Relaxed structures: Fm-3m Rb2O(111) on Pnma Sb2Se3(100)

5 cells of Rb2O(111) on 2 of Sb2Se3(100), with [1-21] along [010]; the film is strained by −1.8% and −2.8% in the plane and +3.8% along its normal. The learned potential PET-MAD placed the film on the substrate, for up to three pairs of terminations. DFT then relaxed up to 6 Å on each side of the interface, with the rest of the substrate held and the rest of the film rigid, and the same atoms of each slab alone.

The interface (25 O, 50 Rb, 32 Sb and 48 Se atoms), relaxed in r2SCAN+rVV10:
155
Lattice="-7.983 0 0 -3.9915 -11.6356 0 0 0 57.6" pbc="T T F"
Se -10.981 -9.415 6.649
Se -6.989 -9.415 6.649
Sb -8.989 -11.11 7.521
Sb -4.997 -11.11 7.521
Se -8.986 -6.355 7.466
Se -4.995 -6.355 7.466
Se -6.986 -1.552 8.645
Se -2.994 -1.552 8.645
Sb -6.991 -7.593 8.711
Sb -3 -7.593 8.711
Sb -8.986 -3.757 9.628
Sb -4.995 -3.757 9.628
Se -8.983 -10.143 9.899
Se -4.991 -10.143 9.899
Se -6.989 -5.22 10.73
Se -2.998 -5.22 10.73
Sb -6.99 -0.424 10.974
Sb -2.999 -0.424 10.974
Se -4.989 -2.251 11.799
Se -0.998 -2.251 11.799
Se -6.985 -8.068 12.753
Se -2.994 -8.068 12.753
Sb -8.981 -6.258 13.532
Sb -4.989 -6.258 13.532
Se -8.981 -11.002 13.745
Se -4.989 -11.002 13.745
Se -6.985 -4.331 14.634
Se -2.994 -4.331 14.634
Sb -10.977 -9.64 14.915
Sb -6.985 -9.64 14.915
Sb -4.989 -1.996 15.634
Sb -0.998 -1.996 15.634
Se -8.981 -7.304 15.914
Se -4.989 -7.304 15.914
Se -6.985 -0.633 16.804
Se -2.994 -0.633 16.804
Sb -6.985 -5.378 17.016
Sb -2.994 -5.378 17.016
Se -8.981 -3.567 17.795
Se -4.989 -3.567 17.795
Se -10.977 -9.385 18.75
Se -6.985 -9.385 18.75
Sb -8.981 -11.196 19.529
Sb -4.989 -11.196 19.529
Se -8.981 -6.451 19.741
Se -4.989 -6.451 19.741
Se -6.985 -1.487 20.631
Se -2.994 -1.487 20.631
Sb -6.985 -7.814 20.911
Sb -2.994 -7.814 20.911
Sb -8.981 -3.822 21.63
Sb -4.989 -3.822 21.63
Se -8.981 -10.149 21.911
Se -4.989 -10.149 21.911
Se -6.985 -5.184 22.8
Se -2.994 -5.184 22.8
Sb -6.985 -0.44 23.012
Sb -2.994 -0.44 23.012
Se -4.989 -2.251 23.792
Se -0.998 -2.251 23.792
Se -6.99 -8.042 24.727
Se -2.989 -8.026 24.721
Sb -8.97 -6.195 25.463
Sb -4.995 -6.179 25.476
Se -8.994 -10.998 25.793
Se -4.981 -11.002 25.795
Se -6.977 -4.269 26.61
Se -3.002 -4.294 26.58
Sb -6.984 -9.609 26.88
Sb -10.974 -9.528 26.911
Sb -0.989 -1.822 27.74
Sb -5.014 -1.845 27.754
Se -8.987 -7.293 27.888
Se -4.987 -7.307 27.872
Sb -2.976 -5.507 28.863
Se -2.992 -0.526 28.928
Sb -6.973 -5.251 29.014
Se -6.999 -0.55 29.029
Se -9.019 -3.634 29.803
Se -4.983 -3.583 29.829
Rb -11.211 -9.779 32.247
Rb -7.201 -7.361 32.318
Rb -7.139 -2.551 32.429
Rb -3.22 -0.497 32.388
Rb -3.173 -4.925 32.518
O -5.835 -9.67 33.597
O -9.797 -7.344 33.604
O -5.829 -5.041 33.691
O -5.877 -0.331 33.687
O -1.901 -2.659 33.784
Rb -8.509 -9.674 34.472
Rb -4.487 -7.385 34.462
Rb -8.471 -4.991 34.51
Rb -4.566 -2.676 34.627
Rb -0.568 -0.33 34.581
Rb -5.858 -9.639 36.548
Rb -9.824 -7.335 36.527
Rb -5.833 -5.055 36.56
Rb -1.842 -2.693 36.585
Rb -5.848 -0.32 36.564
O -8.5 -9.663 37.603
O -4.508 -7.336 37.603
O -8.5 -5.009 37.603
O -4.508 -2.682 37.603
O -0.517 -0.355 37.603
Rb -11.161 -9.663 38.606
Rb -7.17 -7.336 38.606
Rb -3.178 -5.009 38.606
Rb -7.169 -2.682 38.606
Rb -3.178 -0.355 38.606
Rb -8.498 -9.662 40.609
Rb -4.506 -7.335 40.609
Rb -8.498 -5.008 40.609
Rb -4.506 -2.681 40.609
Rb -0.515 -0.354 40.609
O -11.161 -9.663 41.621
O -7.169 -7.336 41.621
O -3.178 -5.009 41.621
O -7.169 -2.682 41.621
O -3.178 -0.355 41.621
Rb -5.839 -9.663 42.624
Rb -9.831 -7.336 42.624
Rb -5.839 -5.009 42.624
Rb -1.847 -2.682 42.624
Rb -5.839 -0.355 42.624
Rb -11.159 -9.662 44.627
Rb -7.167 -7.335 44.627
Rb -3.176 -5.008 44.627
Rb -7.167 -2.681 44.627
Rb -3.176 -0.354 44.627
O -5.839 -9.663 45.639
O -9.83 -7.336 45.639
O -5.839 -5.009 45.639
O -1.847 -2.682 45.639
O -5.839 -0.355 45.639
Rb -8.495 -9.663 46.668
Rb -4.504 -7.336 46.668
Rb -8.495 -5.009 46.668
Rb -4.504 -2.682 46.668
Rb -0.512 -0.355 46.668
Rb -5.82 -9.661 48.692
Rb -9.811 -7.334 48.692
Rb -5.82 -5.007 48.692
Rb -1.828 -2.68 48.692
Rb -5.82 -0.353 48.692
O -8.491 -9.662 49.677
O -4.5 -7.335 49.677
O -8.491 -5.008 49.677
O -4.5 -2.68 49.677
O -0.508 -0.353 49.677
Rb -11.137 -9.667 50.887
Rb -7.145 -7.34 50.887
Rb -3.154 -5.013 50.887
Rb -7.146 -2.685 50.887
Rb -3.154 -0.358 50.887

The strained slab of Fm-3m Rb2O(111) alone (25 O and 50 Rb atoms), relaxed in r2SCAN+rVV10:
75
Lattice="-7.983 0 0 -3.9915 -11.6356 0 0 0 32" pbc="T T F"
Rb -11.194 -9.668 6.83
Rb -7.202 -7.341 6.83
Rb -3.211 -5.014 6.83
Rb -7.202 -2.687 6.83
Rb -3.211 -0.359 6.83
O -5.863 -9.667 7.963
O -9.854 -7.34 7.963
O -5.863 -5.013 7.963
O -1.871 -2.686 7.963
O -5.862 -0.359 7.963
Rb -8.526 -9.667 8.961
Rb -4.534 -7.34 8.961
Rb -8.526 -5.013 8.961
Rb -4.534 -2.686 8.961
Rb -0.543 -0.359 8.961
Rb -5.851 -9.666 10.968
Rb -9.842 -7.339 10.968
Rb -5.851 -5.012 10.968
Rb -1.859 -2.684 10.968
Rb -5.851 -0.357 10.968
O -8.508 -9.665 11.982
O -4.516 -7.338 11.982
O -8.508 -5.011 11.982
O -4.516 -2.683 11.982
O -0.525 -0.356 11.982
Rb -11.169 -9.665 12.985
Rb -7.178 -7.338 12.985
Rb -3.186 -5.011 12.985
Rb -7.178 -2.683 12.985
Rb -3.186 -0.356 12.985
Rb -8.506 -9.664 14.988
Rb -4.514 -7.337 14.988
Rb -8.506 -5.01 14.988
Rb -4.514 -2.683 14.988
Rb -0.523 -0.355 14.988
O -11.169 -9.665 16
O -7.178 -7.338 16
O -3.186 -5.011 16
O -7.177 -2.683 16
O -3.186 -0.356 16
Rb -5.847 -9.665 17.003
Rb -9.839 -7.338 17.003
Rb -5.847 -5.011 17.003
Rb -1.856 -2.683 17.003
Rb -5.847 -0.356 17.003
Rb -11.167 -9.664 19.006
Rb -7.176 -7.337 19.006
Rb -3.184 -5.01 19.006
Rb -7.176 -2.683 19.006
Rb -3.184 -0.355 19.006
O -5.847 -9.665 20.018
O -9.838 -7.338 20.018
O -5.847 -5.011 20.018
O -1.855 -2.683 20.018
O -5.847 -0.356 20.018
Rb -8.504 -9.665 21.046
Rb -4.512 -7.338 21.046
Rb -8.504 -5.011 21.046
Rb -4.512 -2.683 21.046
Rb -0.521 -0.356 21.046
Rb -5.828 -9.663 23.07
Rb -9.819 -7.336 23.07
Rb -5.828 -5.009 23.07
Rb -1.836 -2.682 23.07
Rb -5.828 -0.354 23.07
O -8.499 -9.663 24.055
O -4.508 -7.336 24.055
O -8.499 -5.009 24.055
O -4.508 -2.682 24.055
O -0.517 -0.355 24.055
Rb -11.145 -9.668 25.265
Rb -7.154 -7.341 25.265
Rb -3.162 -5.014 25.265
Rb -7.154 -2.687 25.265
Rb -3.162 -0.36 25.265
